Relaxed surfaces of Sc3Se3S (I4132)

Miller indices refer to the conventional cell with roughly a = 10.7 Å. A slab's termination, or an adsorbate's site, needn't be the most stable one. Unless it was free, the lattice is the bulk crystal's, which may come from another functional.

A (100) slab with N added as an adsorbate (NS8Sc24Se24), relaxed in RPBE with the first 28 atoms held:
57
Lattice="10.8729 0 0 0 10.8729 0 0 0 23.0834" pbc="T T F"
Se 4.278 6.712 5.659
Se 6.594 9.598 5.659
Se 9.497 1.415 6.132
Se 1.375 4.021 6.132
Se 9.414 6.675 6.092
Se 1.459 9.635 6.092
S 4.095 1.439 6.258
S 6.778 3.998 6.258
Sc 6.775 1.301 6.422
Sc 4.098 4.135 6.422
Sc 6.82 6.946 6.351
Sc 4.053 9.363 6.351
Sc 1.401 1.354 6.492
Sc 9.472 4.082 6.492
Sc 9.534 6.814 8.85
Sc 1.339 9.496 8.85
Sc 9.559 1.342 8.947
Sc 4.054 1.38 8.927
Sc 1.314 4.095 8.947
Sc 6.819 4.057 8.927
Se 1.359 6.791 8.896
Se 6.796 6.796 8.941
Se 4.076 9.514 8.941
Se 9.513 9.519 8.896
Se 6.803 1.332 9
S 1.363 1.369 9.027
Se 4.07 4.104 9
S 9.509 4.067 9.027
S 9.38 6.939 11.379
Se 4.096 1.408 11.621
Se 1.416 4.024 11.591
Se 6.826 9.565 11.645
Se 9.564 1.349 11.671
Sc 1.339 1.368 11.706
Sc 1.243 6.735 11.725
S 1.391 9.493 11.689
Sc 4.085 9.565 11.683
Sc 9.574 9.578 11.676
Sc 6.777 6.84 11.77
Se 7.189 4.198 11.891
Se 3.997 6.832 11.872
Sc 9.961 4.716 12.795
N 0.348 6.167 13.426
Sc 4.118 1.559 14.221
Sc 6.826 9.668 14.232
Sc 1.528 9.712 14.323
S 4.198 9.726 14.291
S 6.587 7.036 14.418
Se 1.488 1.396 14.495
Sc 6.78 4.102 14.47
Sc 4.08 6.843 14.511
Se 9.641 9.28 14.485
Se 6.668 1.394 14.938
Se 4.214 4.227 15.002
Sc 10.631 6.782 15.136
Se 9.212 4.503 15.372
Se 2.044 7.726 16.094

A (100) slab with N added as an adsorbate (NS8Sc24Se24), relaxed in RPBE with the first 28 atoms held:
57
Lattice="10.8729 0 0 0 10.8729 0 0 0 23.0834" pbc="T T F"
Se 4.278 6.712 5.659
Se 6.594 9.598 5.659
Se 9.497 1.415 6.132
Se 1.375 4.021 6.132
Se 9.414 6.675 6.092
Se 1.459 9.635 6.092
S 4.095 1.439 6.258
S 6.778 3.998 6.258
Sc 6.775 1.301 6.422
Sc 4.098 4.135 6.422
Sc 6.82 6.946 6.351
Sc 4.053 9.363 6.351
Sc 1.401 1.354 6.492
Sc 9.472 4.082 6.492
Sc 9.534 6.814 8.85
Sc 1.339 9.496 8.85
Sc 9.559 1.342 8.947
Sc 4.054 1.38 8.927
Sc 1.314 4.095 8.947
Sc 6.819 4.057 8.927
Se 1.359 6.791 8.896
Se 6.796 6.796 8.941
Se 4.076 9.514 8.941
Se 9.513 9.519 8.896
Se 6.803 1.332 9
S 1.363 1.369 9.027
Se 4.07 4.104 9
S 9.509 4.067 9.027
Se 4.071 6.728 11.541
Se 4.062 1.305 11.621
Se 6.825 4.105 11.649
Sc 1.345 6.77 11.622
Sc 6.794 6.815 11.641
S 9.519 6.817 11.564
S 1.36 9.491 11.58
Se 6.79 9.547 11.6
Sc 9.546 9.548 11.643
Sc 1.349 1.362 11.746
Se 9.516 1.357 11.686
Se 1.359 4.072 11.686
Sc 4.056 9.432 11.712
Sc 9.518 4.052 11.775
Sc 3.989 2.33 14.102
N 4.57 4.344 14.102
Sc 9.49 6.794 14.101
Sc 1.473 9.528 14.124
Sc 4.108 6.436 14.187
Sc 6.668 9.664 14.177
S 6.817 6.914 14.281
S 4.096 9.18 14.316
Sc 6.706 4.146 14.359
Se 1.352 6.834 14.428
Se 9.483 9.473 14.446
Se 1.555 1.273 14.471
Se 9.389 4.215 14.484
Se 6.337 1.406 14.834
Se 4.585 4.5 16.074
